Relaxed structures: BaCaZnAs2

Films of BaCaZnAs2 with (110) faces were cut to different thicknesses. Each has the bulk's composition, and bare surfaces. Indices refer to the conventional cell of the ordered crystal (Cmc21). The in-plane lattice was held at the bulk's, and all atoms relaxed.

BaCaZnAs2 (Cmc21), relaxed in PBEsol (GPAW):
{"group": "Cmc2_1", "cell": {"a": 4.315, "b": 17.106, "c": 7.03}, "sites": [["As", "4a", 0, 0.1581, 0.0417], ["As", "4a", 0, 0.4438, 0.005], ["Ba", "4a", 0, 0.2022, 0.4923], ["Ca", "4a", 0, 0.023, 0.793], ["Zn", "4a", 0, 0.4112, 0.6338]]}

The (110) surface of BaCaZnAs2 (Cmc21), 4.2 Å film, relaxed in PBEsol (GPAW):
10
Lattice="7.0303 0 0 0 8.8209 0 0 0 16.9846" pbc="T T F"
Ca 1.467 8.504 6.834
As 6.831 6.28 6.948
Ba 3.781 5.37 7.443
Zn 5.772 8.224 7.948
As 6.995 1.631 8.184
As 3.479 8.247 8.801
Zn 2.257 1.655 9.036
Ba 0.266 4.508 9.542
As 3.316 3.599 10.036
Ca 4.982 1.374 10.151

The (110) surface of BaCaZnAs2 (Cmc21), 8.4 Å film, relaxed in PBEsol (GPAW):
20
Lattice="7.0303 0 0 0 8.8209 0 0 0 21.1636" pbc="T T F"
Ca 1.348 8.659 6.668
As 6.81 6.394 6.818
Ba 3.707 5.693 7.059
Zn 5.889 8.203 8.182
As 7.024 1.647 8.278
Zn 2.441 2.009 8.494
As 3.471 8.507 8.62
Ba 0.161 4.606 9.508
As 3.37 3.899 9.595
Ca 4.927 1.637 10.356
Ca 1.411 0.478 10.807
As 6.885 7.037 11.568
Ba 3.676 6.33 11.656
As 6.986 2.428 12.543
Zn 5.956 0.106 12.67
As 3.508 0.468 12.886
Zn 2.374 2.732 12.981
Ba 0.192 5.243 14.104
As 3.295 4.542 14.346
Ca 4.863 2.277 14.496

The (110) surface of BaCaZnAs2 (Cmc21), 12.5 Å film, relaxed in PBEsol (GPAW):
30
Lattice="7.0303 0 0 0 8.8209 0 0 0 25.3426" pbc="T T F"
Ca 1.286 8.502 6.733
As 6.814 6.218 7
Ba 3.724 5.546 7.235
As 7.02 1.541 8.282
Zn 2.44 1.893 8.537
As 3.511 8.45 8.606
Zn 6.068 7.914 8.681
Ba 0.12 4.445 9.626
As 3.336 3.729 9.868
Ca 5.01 1.413 10.468
Ca 1.387 0.545 10.831
As 6.643 7.239 11.255
Ba 3.551 6.526 11.441
Zn 2.556 3.085 12.267
As 7.011 2.509 12.441
As 3.496 0.664 12.901
Zn 6.071 0.087 13.076
Ba 0.036 5.467 13.902
As 3.128 4.754 14.088
Ca 4.902 2.628 14.511
Ca 1.495 1.759 14.874
As 6.851 8.264 15.475
Ba 3.635 7.548 15.716
As 7.026 3.543 16.737
Zn 2.553 4.079 16.662
Zn 5.955 1.279 16.806
As 3.505 1.631 17.06
Ba 0.208 6.447 18.107
As 3.299 5.775 18.343
Ca 4.801 3.491 18.609

The (110) surface of BaCaZnAs2 (Cmc21), 16.7 Å film, relaxed in PBEsol (GPAW):
40
Lattice="7.0303 0 0 0 8.8209 0 0 0 29.5217" pbc="T T F"
Ca 1.286 8.494 6.729
As 6.814 6.212 6.996
Ba 3.728 5.534 7.233
As 7.02 1.536 8.276
Zn 2.439 1.885 8.536
As 3.514 8.447 8.602
Zn 6.073 7.906 8.684
Ba 0.123 4.438 9.623
As 3.334 3.719 9.876
Ca 5.013 1.41 10.469
Ca 1.379 0.55 10.831
As 6.642 7.239 11.241
Ba 3.557 6.524 11.414
Zn 2.571 3.057 12.284
As 7.004 2.52 12.438
As 3.488 0.663 12.898
Zn 6.066 0.085 13.067
Ba 0.045 5.468 13.896
As 3.222 4.739 14.072
Ca 4.973 2.501 14.658
Ca 1.458 1.729 14.863
As 6.738 8.312 15.45
Ba 3.56 7.583 15.626
Zn 2.551 4.145 16.455
As 7.004 3.567 16.624
As 3.489 1.709 17.084
Zn 6.086 1.172 17.238
Ba 0.042 6.526 18.108
As 3.127 5.812 18.28
Ca 4.894 3.679 18.69
Ca 1.498 2.82 19.053
As 6.849 0.51 19.645
Ba 3.638 8.613 19.899
Zn 2.558 5.145 20.838
As 7.029 4.604 20.92
Zn 5.954 2.345 20.985
As 3.505 2.693 21.246
Ba 0.213 7.516 22.289
As 3.298 6.838 22.526
Ca 4.801 4.556 22.792
